Relaxed surfaces of La2BC (C2/m)

Miller indices refer to the conventional cell with roughly a = 13.3 Å, b = 3.8 Å, c = 9.7 Å, beta = 131.0°. A slab's termination, or an adsorbate's site, needn't be the most stable one. Unless it was free, the lattice is the bulk crystal's, which may come from another functional.

A (20-1) slab (4 B, 4 C and 8 La atoms), relaxed in r2SCAN:
16
Lattice="3.8064 0 0 -1.9032 7.225 0 0 0 26.1461" pbc="T T F"
La 1.903 4.894 7.852
La 1.903 1.16 8.215
C 0 6.112 9.207
B 0 3.167 9.276
B 0 4.723 9.799
C 0 1.764 9.868
La 1.903 6.749 10.932
La 1.903 3.033 11.265
La 0 5.461 14.881
La 0 1.746 15.214
B 1.903 3.772 16.347
C 1.903 6.73 16.279
C 1.903 2.382 16.939
B 1.903 5.327 16.87
La 1.903 0.109 17.931
La 0 3.601 18.294

A (40-3) slab (8 B, 8 C and 16 La atoms), relaxed in r2SCAN:
32
Lattice="3.8064 0 0 -1.9032 16.6463 0 0 0 28.727" pbc="T T F"
La 1.903 15.616 8.046
C 1.903 0.554 8.855
La 1.903 12.127 9.701
B 0 14.444 9.937
B 0 16.092 9.914
La 0 1.693 10.003
La 0 8.717 10.815
C 0 13.32 10.959
C 1.903 10.401 11.505
La 1.903 15.026 11.834
B 1.903 9.39 12.635
La 0 5.448 12.788
B 1.903 7.759 12.848
La 0 11.69 12.824
La 1.903 2.134 14.035
C 1.903 6.753 13.987
C 0 3.902 14.74
La 0 8.522 14.692
B 0 2.896 15.879
La 1.903 5.207 15.939
La 0 15.612 15.903
B 0 1.266 16.092
La 1.903 12.275 16.893
C 0 0.254 17.222
C 0 13.982 17.768
La 1.903 1.939 17.912
La 1.903 8.962 18.724
B 0 11.209 18.813
B 0 12.858 18.789
La 1.903 15.175 19.026
C 0 10.101 19.872
La 1.903 11.686 20.681

A (40-1) slab (8 B, 8 C and 16 La atoms), relaxed in r2SCAN:
32
Lattice="3.8064 0 0 -1.9032 15.5054 0 0 0 30.4371" pbc="T T F"
La 1.903 9.069 7.981
La 1.903 12.562 9.205
C 0 8.906 9.447
B 0 10.426 9.644
B 0 11.524 10.867
C 0 13.024 11.017
La 1.903 0.003 11.093
La 1.903 9.297 11.332
La 1.903 3.603 12.423
La 1.903 12.842 12.809
C 1.903 15.338 12.836
B 0 1.353 12.914
B 0 2.524 14.056
C 0 4.032 14.175
La 0 6.499 14.437
La 1.903 0.382 14.661
La 0 9.863 15.776
La 1.903 3.746 16
C 1.903 6.213 16.262
B 1.903 7.721 16.381
B 1.903 8.892 17.523
C 1.903 10.412 17.601
La 1.903 12.908 17.628
La 0 6.642 18.014
La 0 0.947 19.105
La 0 10.242 19.344
C 0 12.726 19.42
B 0 14.227 19.57
B 0 15.324 20.793
C 1.903 1.339 20.99
La 1.903 13.188 21.233
La 0 1.176 22.456

A (51-2) slab (10 B, 10 C and 20 La atoms), relaxed in r2SCAN:
40
Lattice="7.4715 0 0 3.0377 11.4577 0 0 0 25.4471" pbc="T T F"
La 8.858 8.836 7.928
B 6.493 7.287 8.162
La 5.268 9.748 8.196
C 7.795 6.533 8.3
La 6.265 4.678 8.364
B 4.884 7.055 8.39
C 3.562 7.781 8.416
La 2.541 5.51 8.644
La 6.837 0.339 10.124
B 7.44 10.062 10.192
La 3.254 1.317 10.394
C 8.787 9.429 10.456
C 4.59 10.723 10.54
La 7.183 7.387 10.815
B 5.926 10.078 10.832
La 3.502 8.343 10.936
La 7.835 3.271 12.304
B 5.391 1.504 12.393
La 4.284 4.217 12.55
C 6.74 0.889 12.665
C 2.542 2.175 12.782
La 8.035 10.304 12.897
B 3.891 1.56 13.054
La 4.484 11.251 13.143
La 8.817 6.178 14.511
B 6.393 4.443 14.615
La 5.137 7.134 14.632
C 7.729 3.799 14.907
C 3.532 5.093 14.991
La 6.028 1.747 15.053
La 2.445 2.725 15.323
B 4.88 4.459 15.255
La 9.778 9.011 16.803
C 8.758 6.741 17.031
B 7.436 7.467 17.057
C 4.525 7.988 17.147
La 6.054 9.843 17.083
La 7.051 4.774 17.252
B 5.826 7.234 17.285
La 3.461 5.685 17.519
